Relaxed structures: Fm-3m CrN(100) on F-43m SiC(110)

3 cells of CrN(100) on 4 of SiC(110), with [011] along [1-10]; the film is strained by +3.0% and +0.6% in the plane and −2.0% along its normal. The learned potential PET-MAD placed the film on the substrate, for up to three pairs of terminations. DFT then relaxed up to 6 Å on each side of the interface, with the rest of the substrate held and the rest of the film rigid, and the same atoms of each slab alone.

The interface (48 C, 66 Cr, 66 N and 48 Si atoms), relaxed in r2SCAN+rVV10:
228
Lattice="3.0762 0 0 0 17.4014 0 0 0 53.76" pbc="T T F"
C 3.074 1.129 7.329
C 3.074 5.479 7.329
C 3.074 9.83 7.329
C 3.074 14.18 7.329
Si 1.534 1.952 7.567
Si 1.534 6.303 7.567
Si 1.534 10.653 7.567
Si 1.534 15.003 7.567
Si 3.075 0.003 8.799
C 1.536 3.291 8.836
Si 3.075 4.353 8.799
C 1.536 7.641 8.836
Si 3.075 8.703 8.799
C 1.536 11.992 8.836
Si 3.075 13.054 8.799
C 1.536 16.342 8.836
C 3.075 1.085 10.38
Si 1.537 2.173 10.407
C 3.075 5.435 10.38
Si 1.537 6.523 10.407
C 3.075 9.785 10.38
Si 1.537 10.874 10.407
C 3.075 14.136 10.38
Si 1.537 15.224 10.407
Si 3.075 0.003 11.921
C 1.536 3.267 11.925
Si 3.075 4.353 11.921
C 1.536 7.617 11.925
Si 3.075 8.703 11.921
C 1.536 11.967 11.925
Si 3.075 13.054 11.921
C 1.536 16.318 11.925
C 0 1.088 13.46
Si 1.538 2.175 13.46
C 0 5.438 13.46
Si 1.538 6.526 13.46
C 0 9.788 13.46
Si 1.538 10.876 13.46
C 0 14.139 13.46
Si 1.538 15.226 13.46
Si 0 0 14.998
C 1.538 3.263 14.998
Si 0 4.35 14.998
C 1.538 7.613 14.998
Si 0 8.701 14.998
C 1.538 11.963 14.998
Si 0 13.051 14.998
C 1.538 16.314 14.998
C 0 1.088 16.536
Si 1.538 2.175 16.536
C 0 5.438 16.536
Si 1.538 6.526 16.536
C 0 9.788 16.536
Si 1.538 10.876 16.536
C 0 14.139 16.536
Si 1.538 15.226 16.536
Si 0 0 18.074
C 1.538 3.263 18.074
Si 0 4.35 18.074
C 1.538 7.613 18.074
Si 0 8.701 18.074
C 1.538 11.963 18.074
Si 0 13.051 18.074
C 1.538 16.314 18.074
C 0.001 1.095 19.624
Si 1.539 2.173 19.622
C 0 5.433 19.612
Si 1.538 6.532 19.602
C 3.075 9.797 19.624
Si 1.537 10.874 19.622
C 0 14.133 19.612
Si 1.538 15.233 19.602
Si 0 4.306 21.134
C 1.538 7.654 21.113
Si 0 13.008 21.135
C 1.538 16.356 21.113
Si 0 0.034 21.183
C 1.538 3.22 21.177
Si 0 8.734 21.182
C 1.538 11.921 21.178
C 0 5.464 22.586
Si 1.538 6.494 22.564
C 0 14.166 22.588
Si 1.538 15.196 22.563
C 0 1.091 22.842
Si 1.538 2.2 22.813
C 0 9.791 22.84
Si 1.538 10.901 22.813
C 1.538 7.476 24.078
C 1.538 16.177 24.078
C 1.538 3.473 24.178
Si 0 4.486 24.158
Si 0 8.425 24.206
C 1.538 12.174 24.178
Si 0 13.186 24.159
Si 0 17.125 24.206
N 0 5.345 25.813
N 0 14.045 25.814
Cr 1.538 6.779 26.008
N 0.001 8.458 26.05
Cr 1.538 15.48 26.008
N 0.001 17.159 26.05
Cr 1.538 3.706 26.23
Cr 1.538 12.407 26.23
Cr 1.538 1.167 26.287
Cr 1.538 9.868 26.287
N 0 2.467 26.379
N 0 11.168 26.379
N 1.538 6.921 28.145
N 1.538 15.622 28.145
N 1.538 1.123 28.243
Cr 0 5.469 28.175
Cr 0.001 8.36 28.182
N 1.538 9.824 28.243
Cr 0 14.17 28.175
Cr 0.001 17.061 28.182
Cr 0 2.592 28.316
N 1.538 4.056 28.267
Cr 0 11.293 28.316
N 1.538 12.757 28.267
N 0 5.59 30.223
Cr 1.538 7.021 30.243
N 0 8.467 30.241
N 0 14.291 30.223
Cr 1.538 15.722 30.243
N 0 17.168 30.241
Cr 1.538 1.211 30.294
N 0 2.674 30.345
Cr 1.538 4.135 30.289
Cr 1.538 9.912 30.294
N 0 11.375 30.345
Cr 1.538 12.836 30.289
N 1.538 1.323 32.333
Cr 0 2.773 32.333
N 1.538 4.223 32.333
Cr 0 5.673 32.333
N 1.538 7.123 32.333
Cr 0 8.573 32.333
N 1.538 10.023 32.333
Cr 0 11.474 32.333
N 1.538 12.924 32.333
Cr 0 14.374 32.333
N 1.538 15.824 32.333
Cr 0 17.274 32.333
Cr 1.538 1.428 34.363
N 0 2.878 34.363
Cr 1.538 4.328 34.363
N 0 5.778 34.363
Cr 1.538 7.228 34.363
N 0 8.678 34.363
Cr 1.538 10.128 34.363
N 0 11.579 34.363
Cr 1.538 13.029 34.363
N 0 14.479 34.363
Cr 1.538 15.929 34.363
N 0 17.379 34.363
Cr 0 0.083 36.394
N 1.538 1.533 36.394
Cr 0 2.983 36.394
N 1.538 4.433 36.394
Cr 0 5.883 36.394
N 1.538 7.333 36.394
Cr 0 8.783 36.394
N 1.538 10.233 36.394
Cr 0 11.684 36.394
N 1.538 13.134 36.394
Cr 0 14.584 36.394
N 1.538 16.034 36.394
N 0 0.188 38.425
Cr 1.538 1.638 38.425
N 0 3.088 38.425
Cr 1.538 4.538 38.425
N 0 5.988 38.425
Cr 1.538 7.438 38.425
N 0 8.888 38.425
Cr 1.538 10.338 38.425
N 0 11.789 38.425
Cr 1.538 13.239 38.425
N 0 14.689 38.425
Cr 1.538 16.139 38.425
Cr 0 0.293 40.455
N 1.538 1.743 40.455
Cr 0 3.193 40.455
N 1.538 4.643 40.455
Cr 0 6.093 40.455
N 1.538 7.543 40.455
Cr 0 8.993 40.455
N 1.538 10.444 40.455
Cr 0 11.894 40.455
N 1.538 13.344 40.455
Cr 0 14.794 40.455
N 1.538 16.244 40.455
N 0 0.398 42.486
Cr 1.538 1.848 42.486
N 0 3.298 42.486
Cr 1.538 4.748 42.486
N 0 6.198 42.486
Cr 1.538 7.648 42.486
N 0 9.098 42.486
Cr 1.538 10.549 42.486
N 0 11.999 42.486
Cr 1.538 13.449 42.486
N 0 14.899 42.486
Cr 1.538 16.349 42.486
Cr 0 0.503 44.517
N 1.538 1.953 44.517
Cr 0 3.403 44.517
N 1.538 4.853 44.517
Cr 0 6.303 44.517
N 1.538 7.753 44.517
Cr 0 9.203 44.517
N 1.538 10.654 44.517
Cr 0 12.104 44.517
N 1.538 13.554 44.517
Cr 0 15.004 44.517
N 1.538 16.454 44.517
N 0 0.608 46.548
Cr 1.538 2.058 46.548
N 0 3.508 46.548
Cr 1.538 4.958 46.548
N 0 6.408 46.548
Cr 1.538 7.858 46.548
N 0 9.309 46.548
Cr 1.538 10.759 46.548
N 0 12.209 46.548
Cr 1.538 13.659 46.548
N 0 15.109 46.548
Cr 1.538 16.559 46.548

The strained slab of Fm-3m CrN(100) alone (66 Cr and 66 N atoms), relaxed in r2SCAN+rVV10:
132
Lattice="3.0762 0 0 0 17.4014 0 0 0 33.6" pbc="T T F"
Cr 1.54 0.86 6.647
N 0.002 2.34 6.599
Cr 1.54 3.761 6.647
N 0.002 5.24 6.599
Cr 1.54 6.661 6.647
N 0.002 8.14 6.599
Cr 1.54 9.561 6.647
N 0.002 11.04 6.599
Cr 1.54 12.461 6.647
N 0.002 13.941 6.599
Cr 1.54 15.361 6.647
N 0.002 16.841 6.599
N 1.54 1.005 8.608
Cr 0.002 2.424 8.63
N 1.54 3.905 8.608
Cr 0.002 5.325 8.63
N 1.54 6.806 8.608
Cr 0.002 8.225 8.63
N 1.54 9.706 8.608
Cr 0.002 11.125 8.63
N 1.54 12.606 8.608
Cr 0.002 14.025 8.63
N 1.54 15.506 8.608
Cr 0.002 16.925 8.63
Cr 1.54 1.09 10.693
N 0.002 2.541 10.697
Cr 1.54 3.99 10.693
N 0.002 5.442 10.697
Cr 1.54 6.891 10.693
N 0.002 8.342 10.697
Cr 1.54 9.791 10.693
N 0.002 11.242 10.697
Cr 1.54 12.691 10.693
N 0.002 14.142 10.697
Cr 1.54 15.591 10.693
N 0.002 17.042 10.697
N 1.54 1.192 12.739
Cr 0.002 2.642 12.739
N 1.54 4.092 12.739
Cr 0.002 5.542 12.739
N 1.54 6.992 12.739
Cr 0.002 8.442 12.739
N 1.54 9.892 12.739
Cr 0.002 11.342 12.739
N 1.54 12.793 12.739
Cr 0.002 14.243 12.739
N 1.54 15.693 12.739
Cr 0.002 17.143 12.739
Cr 1.54 1.297 14.769
N 0.002 2.747 14.769
Cr 1.54 4.197 14.769
N 0.002 5.647 14.769
Cr 1.54 7.097 14.769
N 0.002 8.547 14.769
Cr 1.54 9.997 14.769
N 0.002 11.447 14.769
Cr 1.54 12.898 14.769
N 0.002 14.348 14.769
Cr 1.54 15.798 14.769
N 0.002 17.248 14.769
N 1.54 1.402 16.8
Cr 0.002 2.852 16.8
N 1.54 4.302 16.8
Cr 0.002 5.752 16.8
N 1.54 7.202 16.8
Cr 0.002 8.652 16.8
N 1.54 10.102 16.8
Cr 0.002 11.553 16.8
N 1.54 13.003 16.8
Cr 0.002 14.453 16.8
N 1.54 15.903 16.8
Cr 0.002 17.353 16.8
N 0.002 0.057 18.831
Cr 1.54 1.507 18.831
N 0.002 2.957 18.831
Cr 1.54 4.407 18.831
N 0.002 5.857 18.831
Cr 1.54 7.307 18.831
N 0.002 8.757 18.831
Cr 1.54 10.207 18.831
N 0.002 11.658 18.831
Cr 1.54 13.108 18.831
N 0.002 14.558 18.831
Cr 1.54 16.008 18.831
Cr 0.002 0.162 20.861
N 1.54 1.612 20.861
Cr 0.002 3.062 20.861
N 1.54 4.512 20.861
Cr 0.002 5.962 20.861
N 1.54 7.412 20.861
Cr 0.002 8.862 20.861
N 1.54 10.312 20.861
Cr 0.002 11.762 20.861
N 1.54 13.213 20.861
Cr 0.002 14.663 20.861
N 1.54 16.113 20.861
N 0.002 0.267 22.892
Cr 1.54 1.717 22.892
N 0.002 3.167 22.892
Cr 1.54 4.617 22.892
N 0.002 6.067 22.892
Cr 1.54 7.517 22.892
N 0.002 8.967 22.892
Cr 1.54 10.417 22.892
N 0.002 11.867 22.892
Cr 1.54 13.318 22.892
N 0.002 14.768 22.892
Cr 1.54 16.218 22.892
Cr 0.002 0.372 24.923
N 1.54 1.822 24.923
Cr 0.002 3.272 24.923
N 1.54 4.722 24.923
Cr 0.002 6.172 24.923
N 1.54 7.622 24.923
Cr 0.002 9.072 24.923
N 1.54 10.523 24.923
Cr 0.002 11.973 24.923
N 1.54 13.423 24.923
Cr 0.002 14.873 24.923
N 1.54 16.323 24.923
N 0.002 0.477 26.954
Cr 1.54 1.927 26.954
N 0.002 3.377 26.954
Cr 1.54 4.827 26.954
N 0.002 6.277 26.954
Cr 1.54 7.727 26.954
N 0.002 9.177 26.954
Cr 1.54 10.627 26.954
N 0.002 12.078 26.954
Cr 1.54 13.528 26.954
N 0.002 14.978 26.954
Cr 1.54 16.428 26.954
